Relaxed structures: R-3c AlF3(10-14) on Fd-3m Ge(110)

2 cells of AlF3(10-14) on 3 of Ge(110), with [20-2-1] along [1-1-2]; the film is strained by +2.2% and +0.1% in the plane and −0.8% along its normal. The learned potential PET-MAD placed the film on the substrate, for up to three pairs of terminations. DFT then relaxed up to 6 Å on each side of the interface, with the rest of the substrate held and the rest of the film rigid, and the same atoms of each slab alone.

The interface (32 Al, 96 F, 66 Ge and 6 H atoms), relaxed in r2SCAN+rVV10:
200
Lattice="4.0008 5.658 0 -8.0016 5.658 0 0 0 56" pbc="T T F"
H 0.011 1.942 6.542
H -6 5.136 6.538
H -1.999 5.136 6.538
H 2.002 5.136 6.538
H -3.99 7.6 6.542
H 0.011 7.6 6.542
Ge -3.997 2.852 7.784
Ge 0.004 2.852 7.784
Ge -1.997 4.229 7.783
Ge 2.004 4.229 7.783
Ge -3.997 8.509 7.784
Ge -1.997 9.887 7.783
Ge 0.004 1.418 9.755
Ge -5.998 5.659 9.755
Ge -1.997 5.659 9.755
Ge 2.004 5.659 9.755
Ge -3.997 7.076 9.755
Ge 0.004 7.076 9.755
Ge -3.999 2.829 11.757
Ge 0.002 2.829 11.757
Ge -5.999 4.246 11.757
Ge -1.998 4.246 11.757
Ge 2.003 4.246 11.757
Ge -3.999 8.487 11.757
Ge 0 1.415 13.758
Ge -6.001 5.658 13.758
Ge -2 5.658 13.758
Ge 2 5.658 13.758
Ge -4.001 7.072 13.758
Ge 0 7.072 13.758
Ge -4.001 2.829 15.758
Ge 0 2.829 15.758
Ge -6.001 4.244 15.758
Ge -2 4.244 15.758
Ge 2 4.244 15.758
Ge -4.001 8.487 15.758
Ge 0 1.415 17.759
Ge -6.001 5.658 17.759
Ge -2 5.658 17.759
Ge 2 5.658 17.759
Ge -4.001 7.072 17.759
Ge 0 7.072 17.759
Ge -4.001 2.829 19.759
Ge 0 2.829 19.759
Ge -6.001 4.244 19.759
Ge -2 4.244 19.759
Ge 2 4.244 19.759
Ge -4.001 8.487 19.759
Ge 0 1.415 21.759
Ge -6.001 5.658 21.759
Ge -2 5.658 21.759
Ge 2 5.658 21.759
Ge -4.001 7.072 21.759
Ge 0 7.072 21.759
Ge 0.004 2.877 23.729
Ge -0.015 8.483 23.734
Ge -2.007 9.897 23.727
Ge -2.018 4.26 23.811
Ge 2.027 4.275 23.797
Ge -3.995 8.47 23.779
Ge 0.041 1.447 25.697
Ge -6.029 5.621 25.712
Ge -0.048 7.016 25.693
Ge 2.015 5.728 25.793
Ge -4.018 6.992 25.776
Ge -2.022 5.568 25.917
Ge -3.956 8.876 27.292
Ge -4.083 3.083 27.357
Ge 0.112 3.111 27.489
Ge -6.008 4.529 27.914
Ge 2.089 4.536 27.953
Ge -1.997 4.211 28.073
F -0.65 7.276 28.962
F 0.321 1.822 29.134
F -4.27 5.295 29.744
F -4.035 8.677 29.746
Al -2.905 4.685 30.541
Al -4.904 9.956 30.533
F -3.495 2.949 30.639
F -7.546 5.524 30.576
Al -0.876 7.497 30.643
Al 1.047 1.542 30.675
F 1.642 3.224 30.691
F -2.191 6.329 30.689
F -1.45 4.031 31.502
F 2.137 5.583 31.462
F -5.512 6.732 31.549
F -1.871 8.636 31.535
F -0.12 6.535 31.91
F -0.009 1.962 32.003
F -4.282 9.388 32.146
F -3.768 4.901 32.157
F -2.215 2.049 33.029
Al -0.861 3.224 33.011
F 0.554 4.332 33.015
Al 1.224 6 32.988
F -3.439 7.208 33.05
F -6.199 4.903 33.095
Al -4.794 6.027 33.063
Al -2.835 8.89 33.064
F -1.8 4.372 34.024
F 2.614 5.5 34.008
F -5.785 7.21 34.02
F -1.393 8.338 34.014
F -0.158 2.417 34.491
F 0.213 6.404 34.462
F -4.168 5.274 34.571
F -3.758 9.218 34.571
Al 1.261 1.904 35.512
F -3.353 3.046 35.514
F 1.872 3.595 35.507
Al -2.74 4.733 35.512
Al 3.262 4.731 35.511
F -7.354 5.875 35.514
F -2.129 6.424 35.507
Al -0.739 7.56 35.511
F -1.317 4.209 36.501
F 2.292 5.889 36.501
F -5.317 7.038 36.501
F -1.709 8.718 36.501
F 0.304 2.264 36.996
F -3.697 5.093 36.996
F -0.081 6.779 36.993
F -4.082 9.608 36.993
F -2.046 2.297 37.98
Al -0.657 3.433 37.984
F 0.73 4.577 37.987
F -6.047 5.126 37.98
Al -4.657 6.262 37.984
Al 1.343 6.264 37.986
F -3.271 7.406 37.987
Al -2.658 9.093 37.986
F -1.627 4.591 38.975
F 2.767 5.74 38.974
F -5.628 7.42 38.975
F -1.234 8.569 38.974
F 0.001 2.652 39.466
F -4 5.481 39.466
F 0.386 6.624 39.469
F -3.615 9.453 39.469
Al 1.425 2.137 40.459
F -3.188 3.279 40.461
F 2.037 3.828 40.454
Al -2.575 4.966 40.459
Al 3.426 4.964 40.458
F -7.189 6.108 40.461
F -1.964 6.657 40.454
Al -0.574 7.793 40.458
F -1.152 4.442 41.448
F 2.457 6.122 41.448
F -5.152 7.271 41.448
F -1.544 8.951 41.448
F 0.469 2.498 41.943
F -3.532 5.327 41.943
F 0.083 7.013 41.94
F -3.917 9.842 41.94
F -1.881 2.53 42.928
Al -0.492 3.666 42.931
F 0.895 4.81 42.935
F -5.882 5.359 42.928
Al -4.493 6.495 42.931
Al 1.508 6.497 42.933
F -3.106 7.639 42.935
Al -2.493 9.326 42.933
F -1.466 4.83 43.926
F 2.935 5.971 43.917
F -5.467 7.659 43.926
F -1.066 8.8 43.917
F 0.146 2.898 44.439
F -3.854 5.727 44.439
F 0.564 6.839 44.437
F -3.437 9.668 44.437
Al 1.57 2.372 45.413
F -3.02 3.503 45.387
F 2.19 4.064 45.384
Al -2.431 5.201 45.413
Al 3.598 5.181 45.406
F -7.021 6.332 45.387
F -1.811 6.893 45.384
Al -0.403 8.01 45.406
F -1.019 4.747 46.411
F 2.699 6.36 46.4
F -5.02 7.576 46.411
F -1.302 9.189 46.4
F 0.667 2.698 46.965
F -3.334 5.527 46.965
F 0.207 7.263 46.952
F -3.794 10.092 46.952
F -1.717 2.747 47.677
F 1.053 5.033 47.681
F -5.718 5.576 47.677
F -2.948 7.862 47.681
Al -0.348 3.902 47.819
Al -4.349 6.731 47.819
Al 1.68 6.711 47.808
Al -2.321 9.54 47.808
F -0.68 4.329 49.367
F 2.19 6.545 49.361
F -4.681 7.157 49.367
F -1.811 9.374 49.361

The interface (32 Al, 96 F, 66 Ge and 6 H atoms), relaxed in r2SCAN+rVV10:
200
Lattice="4.0008 5.658 0 -8.0016 5.658 0 0 0 57.6" pbc="T T F"
H 0.011 1.942 7.292
H -6 5.136 7.288
H -1.999 5.136 7.288
H 2.002 5.136 7.288
H -3.99 7.6 7.292
H 0.011 7.6 7.292
Ge -3.997 2.852 8.534
Ge 0.004 2.852 8.534
Ge -1.997 4.229 8.534
Ge 2.004 4.229 8.534
Ge -3.997 8.509 8.534
Ge -1.997 9.887 8.534
Ge 0.004 1.418 10.505
Ge -5.998 5.659 10.506
Ge -1.997 5.659 10.506
Ge 2.004 5.659 10.506
Ge -3.997 7.076 10.505
Ge 0.004 7.076 10.505
Ge -3.999 2.829 12.508
Ge 0.002 2.829 12.508
Ge -5.999 4.246 12.508
Ge -1.998 4.246 12.508
Ge 2.003 4.246 12.508
Ge -3.999 8.487 12.508
Ge 0 1.415 14.508
Ge -6.001 5.658 14.508
Ge -2 5.658 14.508
Ge 2 5.658 14.508
Ge -4.001 7.072 14.508
Ge 0 7.072 14.508
Ge -4.001 2.829 16.509
Ge 0 2.829 16.509
Ge -6.001 4.244 16.509
Ge -2 4.244 16.509
Ge 2 4.244 16.509
Ge -4.001 8.487 16.509
Ge 0 1.415 18.509
Ge -6.001 5.658 18.509
Ge -2 5.658 18.509
Ge 2 5.658 18.509
Ge -4.001 7.072 18.509
Ge 0 7.072 18.509
Ge -4.001 2.829 20.51
Ge 0 2.829 20.51
Ge -6.001 4.244 20.51
Ge -2 4.244 20.51
Ge 2 4.244 20.51
Ge -4.001 8.487 20.51
Ge 0 1.415 22.51
Ge -6.001 5.658 22.51
Ge -2 5.658 22.51
Ge 2 5.658 22.51
Ge -4.001 7.072 22.51
Ge 0 7.072 22.51
Ge -0.016 2.78 24.538
Ge -4.026 2.854 24.491
Ge -1.999 4.231 24.482
Ge 1.951 4.235 24.497
Ge -4.045 8.492 24.495
Ge -2.04 9.923 24.564
Ge -2.034 5.766 26.399
Ge 0.035 7.03 26.436
Ge -4.094 7.065 26.489
Ge -0.116 1.401 26.586
Ge 1.984 5.526 26.568
Ge -6.09 5.643 26.628
Ge -1.816 4.01 28.017
Ge -4.097 3.117 28.156
Ge -4.196 8.798 28.174
Ge -0.055 2.549 28.791
Ge -6.119 4.354 28.804
Ge 1.752 4.351 28.767
F -1.329 5.437 29.825
F -4.338 7.243 29.846
F 0.311 7.816 29.992
F 3.682 5.473 30.58
F -2.12 3.617 31.342
Al -6.889 4.939 31.295
Al -0.862 4.91 31.366
F -6.171 6.607 31.405
Al 1.23 7.601 31.414
Al -4.794 7.715 31.417
F 0.626 5.911 31.469
F -3.442 8.856 31.471
F 2.197 3.22 32.287
F -5.4 4.346 32.275
F -1.804 6.023 32.344
F -1.369 1.478 32.35
F -0.139 3.998 32.727
F 0.159 8.055 32.745
F -4.121 6.837 32.788
F -3.683 10.873 32.958
Al -0.713 0.689 33.838
F 0.644 1.874 33.849
Al 1.256 3.547 33.801
Al -4.781 3.569 33.774
F -3.362 4.679 33.811
F 1.877 5.221 33.821
Al -2.744 6.367 33.841
F -2.142 8.056 33.827
F -1.715 1.856 34.813
F -5.721 4.706 34.812
F -1.331 5.847 34.811
F -5.33 8.669 34.795
F 0.27 3.924 35.265
F -3.721 6.728 35.299
F -0.078 8.414 35.258
F 3.888 5.599 35.357
Al -2.68 2.235 36.296
F -2.068 3.925 36.29
Al -6.681 5.064 36.296
Al -0.678 5.062 36.294
F 0.708 6.206 36.297
F -6.069 6.754 36.29
Al -4.679 7.891 36.294
F -3.292 9.035 36.297
F -1.256 1.711 37.284
F 2.352 3.39 37.285
F -5.257 4.54 37.284
F -1.649 6.219 37.285
F -3.636 2.595 37.779
F -0.021 4.281 37.776
F -7.637 5.424 37.779
F -4.022 7.11 37.776
Al -0.596 0.935 38.768
F 0.791 2.079 38.771
Al -4.597 3.764 38.768
Al 1.404 3.766 38.769
F -3.21 4.908 38.771
F 2.015 5.456 38.764
Al -2.597 6.595 38.769
F -1.985 8.285 38.764
F -1.566 2.092 39.758
F -5.567 4.921 39.758
F -1.173 6.071 39.758
F -5.174 8.9 39.758
F 0.062 0.154 40.25
F -3.939 2.983 40.25
F 0.447 4.126 40.253
F -3.554 6.955 40.253
Al -2.515 2.468 41.243
F -1.903 4.159 41.238
Al -6.516 5.297 41.243
Al -0.514 5.295 41.241
F 0.873 6.439 41.245
F -5.904 6.987 41.238
Al -4.515 8.124 41.241
F -3.128 9.268 41.245
F -1.091 1.944 42.232
F 2.517 3.624 42.232
F -5.092 4.773 42.232
F -1.484 6.453 42.232
F -3.472 2.828 42.727
F 0.144 4.514 42.724
F -7.472 5.657 42.727
F -3.857 7.343 42.724
Al -0.431 1.168 43.715
F 0.956 2.312 43.718
Al -4.432 3.997 43.715
Al 1.568 3.999 43.717
F -3.045 5.141 43.718
F 2.18 5.689 43.711
Al -2.432 6.828 43.717
F -1.821 8.518 43.711
F -1.402 2.336 44.709
F -5.403 5.165 44.709
F -1.009 6.311 44.715
F -5.01 9.14 44.715
F 0.218 0.405 45.219
F -3.783 3.234 45.219
F 0.631 4.359 45.219
F -3.37 7.188 45.219
Al -2.367 2.706 46.194
F -1.742 4.393 46.162
Al -6.367 5.535 46.194
Al -0.339 5.515 46.195
F 1.046 6.665 46.171
F -5.743 7.222 46.162
Al -4.34 8.344 46.195
F -2.955 9.495 46.171
F -0.954 2.252 47.18
F -4.954 5.082 47.18
F -1.235 6.68 47.2
F -5.236 9.509 47.2
F -3.268 3.03 47.742
F 0.27 4.762 47.733
F -7.269 5.859 47.742
F -3.731 7.591 47.733
F 2.353 5.907 48.444
F -1.648 8.736 48.444
F 1.13 2.528 48.466
F -2.871 5.357 48.466
Al -0.282 1.411 48.591
Al -4.282 4.24 48.591
Al 1.734 4.216 48.6
Al -2.267 7.045 48.6
F -0.647 1.878 50.126
F -4.648 4.707 50.126
F 2.159 4.105 50.183
F -1.842 6.934 50.183

The interface (32 Al, 96 F, 66 Ge and 6 H atoms), relaxed in r2SCAN+rVV10:
200
Lattice="4.0008 5.658 0 -8.0016 5.658 0 0 0 57.6" pbc="T T F"
H 0.011 1.942 7.301
H -6 5.136 7.297
H -1.999 5.136 7.297
H 2.002 5.136 7.297
H -3.99 7.6 7.301
H 0.011 7.6 7.301
Ge -3.997 2.852 8.542
Ge 0.004 2.852 8.542
Ge -1.997 4.229 8.542
Ge 2.004 4.229 8.542
Ge -3.997 8.509 8.542
Ge -1.997 9.887 8.542
Ge 0.004 1.418 10.513
Ge -5.998 5.659 10.514
Ge -1.997 5.659 10.514
Ge 2.004 5.659 10.514
Ge -3.997 7.076 10.513
Ge 0.004 7.076 10.513
Ge -3.999 2.829 12.516
Ge 0.002 2.829 12.516
Ge -5.999 4.246 12.516
Ge -1.998 4.246 12.516
Ge 2.003 4.246 12.516
Ge -3.999 8.487 12.516
Ge 0 1.415 14.517
Ge -6.001 5.658 14.517
Ge -2 5.658 14.517
Ge 2 5.658 14.517
Ge -4.001 7.072 14.517
Ge 0 7.072 14.517
Ge -4.001 2.829 16.517
Ge 0 2.829 16.517
Ge -6.001 4.244 16.517
Ge -2 4.244 16.517
Ge 2 4.244 16.517
Ge -4.001 8.487 16.517
Ge 0 1.415 18.518
Ge -6.001 5.658 18.518
Ge -2 5.658 18.518
Ge 2 5.658 18.518
Ge -4.001 7.072 18.518
Ge 0 7.072 18.518
Ge -4.001 2.829 20.518
Ge 0 2.829 20.518
Ge -6.001 4.244 20.518
Ge -2 4.244 20.518
Ge 2 4.244 20.518
Ge -4.001 8.487 20.518
Ge 0 1.415 22.518
Ge -6.001 5.658 22.518
Ge -2 5.658 22.518
Ge 2 5.658 22.518
Ge -4.001 7.072 22.518
Ge 0 7.072 22.518
Ge -0.02 2.86 24.547
Ge -2.059 4.204 24.473
Ge 1.981 4.293 24.529
Ge -4.06 8.455 24.541
Ge -0.101 8.489 24.534
Ge -2.091 9.925 24.534
Ge 1.938 5.935 26.401
Ge -2.055 5.582 26.46
Ge -4.123 6.888 26.491
Ge -6.216 5.579 26.607
Ge -0.172 7.137 26.575
Ge 0.006 1.609 26.67
Ge 1.937 4.268 28.109
Ge -3.952 8.703 28.062
Ge -2.152 3.901 28.235
Ge -0.299 8.402 28.667
Ge -6.08 4.434 28.812
Ge 0.032 2.88 28.935
F 3.003 5.526 29.613
F -2.589 5.255 29.706
F -5.18 7.504 29.823
F 0.599 6.261 30.604
Al -6.296 7.84 31.114
Al 3.493 5.174 31.23
F -7.088 6.236 31.177
Al -0.21 7.663 31.176
F -2.876 3.344 31.321
F 2.264 3.891 31.25
Al -2.324 5.049 31.393
F -1.794 6.741 31.386
F -1.271 8.989 32.133
F -0.893 4.53 32.217
F 2.636 6.264 32.273
F -5.019 7.334 32.277
F -3.629 9.874 32.468
F 0.628 2.609 32.57
F -3.457 5.39 32.659
F 0.265 7.151 32.871
Al -2.266 9.354 33.599
Al -0.256 3.711 33.698
F 1.106 4.871 33.725
F -5.705 5.395 33.698
Al -4.343 6.565 33.722
F -2.947 7.697 33.673
F -1.662 2.604 33.751
Al 1.681 6.583 33.762
F -1.253 4.875 34.697
F 3.111 6.046 34.715
F -5.276 7.708 34.719
F -0.902 8.842 34.691
F -3.298 9.761 35.088
F 0.386 2.92 35.166
F -3.63 5.758 35.164
F 0.763 6.894 35.258
F -2.84 3.548 36.188
F 2.385 4.097 36.18
Al -2.228 5.235 36.186
F -6.841 6.377 36.188
F -1.616 6.926 36.18
Al -6.228 8.064 36.186
Al -0.226 8.062 36.184
Al -4.227 10.891 36.184
F -0.804 4.711 37.174
F 2.804 6.391 37.175
F -4.805 7.54 37.174
F -1.196 9.22 37.175
F 0.817 2.766 37.67
F -3.184 5.595 37.67
F 0.431 7.282 37.666
F -3.57 10.111 37.666
F -1.533 2.799 38.654
Al -0.144 3.935 38.658
F 1.243 5.079 38.661
F -5.534 5.628 38.654
Al -4.145 6.764 38.658
Al 1.856 6.766 38.659
F -2.758 7.908 38.661
Al -2.145 9.595 38.659
F -0.722 0.584 39.648
F -4.722 3.413 39.648
F -1.114 5.093 39.649
F -5.115 7.922 39.649
F 0.514 3.155 40.14
F -3.487 5.984 40.14
F 0.899 7.126 40.143
F -3.102 9.955 40.143
F -2.676 3.781 41.135
F 2.55 4.33 41.128
Al -2.063 5.468 41.133
F -6.676 6.61 41.135
F -1.451 7.159 41.128
Al -6.064 8.297 41.133
Al -0.062 8.295 41.132
Al -4.062 11.124 41.132
F -1.032 0.966 42.122
F -5.032 3.795 42.122
F -0.639 4.944 42.122
F -4.64 7.773 42.122
F 0.981 3 42.617
F -3.019 5.829 42.617
F 0.596 7.515 42.614
F -3.405 10.344 42.614
F -1.369 3.032 43.601
Al 0.021 4.168 43.605
F 1.408 5.312 43.609
F -5.369 5.861 43.601
Al -3.98 6.997 43.605
Al 2.02 6.999 43.607
F -2.593 8.141 43.609
Al -1.98 9.828 43.607
F -0.563 0.814 44.599
F -4.564 3.643 44.599
F -0.946 5.348 44.586
F -4.947 8.177 44.586
F 0.653 3.39 45.116
F -3.348 6.219 45.116
F 1.092 7.361 45.114
F -2.909 10.19 45.114
F -2.525 4.013 46.048
F -6.526 6.841 46.048
Al -3.897 2.854 46.089
F 2.697 4.557 46.051
Al -7.898 5.683 46.089
Al -1.918 5.7 46.075
F -1.304 7.386 46.051
Al -5.919 8.529 46.075
F -0.778 1.204 47.084
F -4.779 4.033 47.084
F -0.506 5.258 47.071
F -4.506 8.087 47.071
F 1.173 3.212 47.608
F -2.828 6.041 47.608
F 0.729 7.781 47.632
F -3.272 10.61 47.632
F -1.21 3.265 48.349
F 1.573 5.543 48.35
F -5.21 6.094 48.349
F -2.428 8.372 48.35
Al -1.803 1.564 48.482
Al -5.803 4.393 48.482
Al 0.167 4.418 48.481
Al -3.834 7.247 48.481
F -0.177 4.869 50.027
F -4.178 7.698 50.027
F -1.322 1.414 50.061
F -5.323 4.243 50.061

The strained slab of R-3c AlF3(10-14) alone (32 Al and 96 F atoms), relaxed in r2SCAN+rVV10:
128
Lattice="4.0008 5.658 0 -8.0016 5.658 0 0 0 33.6" pbc="T T F"
F 0.672 2.566 6.752
F -3.446 5.448 6.814
F -0.154 7.381 6.772
F -4.15 10.217 6.772
Al 1.335 2.349 8.237
Al 3.4 5.132 8.241
Al -2.689 5.191 8.246
Al -0.602 7.965 8.237
F -3.239 3.477 8.341
F 1.978 4.026 8.348
F -2.024 6.859 8.344
F -7.243 6.302 8.355
F -1.196 4.629 9.079
F 2.374 6.342 9.083
F -5.188 7.449 9.088
F -1.623 9.179 9.081
F 0.333 2.7 9.651
F -3.658 5.519 9.683
F 0.05 7.151 9.661
F -3.952 9.969 9.662
Al -0.574 3.882 10.627
Al -4.572 6.71 10.639
Al 1.468 6.682 10.631
Al -2.531 9.511 10.633
F -1.949 2.723 10.656
F 0.832 5 10.656
F -5.949 5.551 10.658
F -3.165 7.827 10.66
F -1.542 5.043 11.599
F 2.889 6.157 11.596
F -5.542 7.876 11.598
F -1.111 8.988 11.598
F 0.101 3.097 12.12
F -3.906 5.93 12.134
F 0.508 7.055 12.124
F -3.491 9.883 12.127
Al 1.527 2.566 13.104
F -3.087 3.707 13.106
F 2.139 4.256 13.099
Al -2.474 5.395 13.104
Al 3.528 5.393 13.103
F -7.088 6.536 13.106
F -1.862 7.085 13.099
Al -0.473 8.222 13.103
F -1.05 4.871 14.093
F 2.558 6.55 14.093
F -5.051 7.7 14.093
F -1.443 9.379 14.093
F 0.57 2.926 14.588
F -3.431 5.755 14.588
F 0.185 7.441 14.585
F -3.816 10.27 14.585
F -1.78 2.958 15.572
Al -0.39 4.095 15.576
F 0.996 5.239 15.58
F -5.781 5.787 15.572
Al -4.391 6.924 15.576
Al 1.609 6.926 15.578
F -3.004 8.068 15.58
Al -2.392 9.755 15.578
F -0.968 0.744 16.566
F -4.969 3.573 16.566
F -1.36 5.252 16.567
F -5.361 8.081 16.567
F 0.267 3.314 17.059
F -3.733 6.143 17.059
F 0.653 7.286 17.062
F -3.348 10.115 17.062
F 2.303 4.489 18.046
Al 3.693 5.626 18.05
F -1.697 7.318 18.046
Al -0.308 8.455 18.05
Al 1.692 2.799 18.051
F -2.922 3.941 18.053
Al -2.309 5.628 18.051
F -6.923 6.769 18.053
F -1.278 1.125 19.041
F -5.279 3.954 19.041
F -0.885 5.104 19.04
F -4.886 7.933 19.04
F 0.735 3.159 19.535
F -3.266 5.988 19.535
F 0.35 7.674 19.532
F -3.651 10.503 19.532
F -1.615 3.191 20.52
Al -0.226 4.328 20.524
F 1.161 5.472 20.527
F -5.616 6.02 20.52
Al -4.226 7.157 20.524
Al 1.774 7.159 20.525
F -2.84 8.301 20.527
Al -2.227 9.988 20.525
F -0.81 0.973 21.517
F -4.811 3.802 21.517
F -1.192 5.507 21.504
F -5.193 8.336 21.504
F 0.406 3.55 22.034
F -3.595 6.379 22.034
F 0.846 7.52 22.032
F -3.155 10.349 22.032
Al -0.143 0.184 23.008
Al -4.144 3.013 23.008
Al 1.836 3.03 22.993
F -2.772 4.172 22.966
F 2.45 4.716 22.97
Al -2.165 5.859 22.993
F -6.772 7.001 22.966
F -1.55 7.545 22.97
F -1.024 1.363 24.003
F -5.025 4.192 24.003
F -0.752 5.418 23.989
F -4.753 8.247 23.989
F 0.927 3.372 24.527
F -3.074 6.201 24.527
F 0.483 7.941 24.55
F -3.518 10.77 24.55
F -1.456 3.424 25.268
F 1.326 5.702 25.268
F -5.457 6.253 25.268
F -2.675 8.531 25.268
Al -2.049 1.723 25.401
Al -6.05 4.552 25.401
Al -0.079 4.577 25.399
Al -4.08 7.406 25.399
F -0.423 5.028 26.945
F -4.424 7.857 26.945
F -1.568 1.574 26.98
F -5.569 4.403 26.98
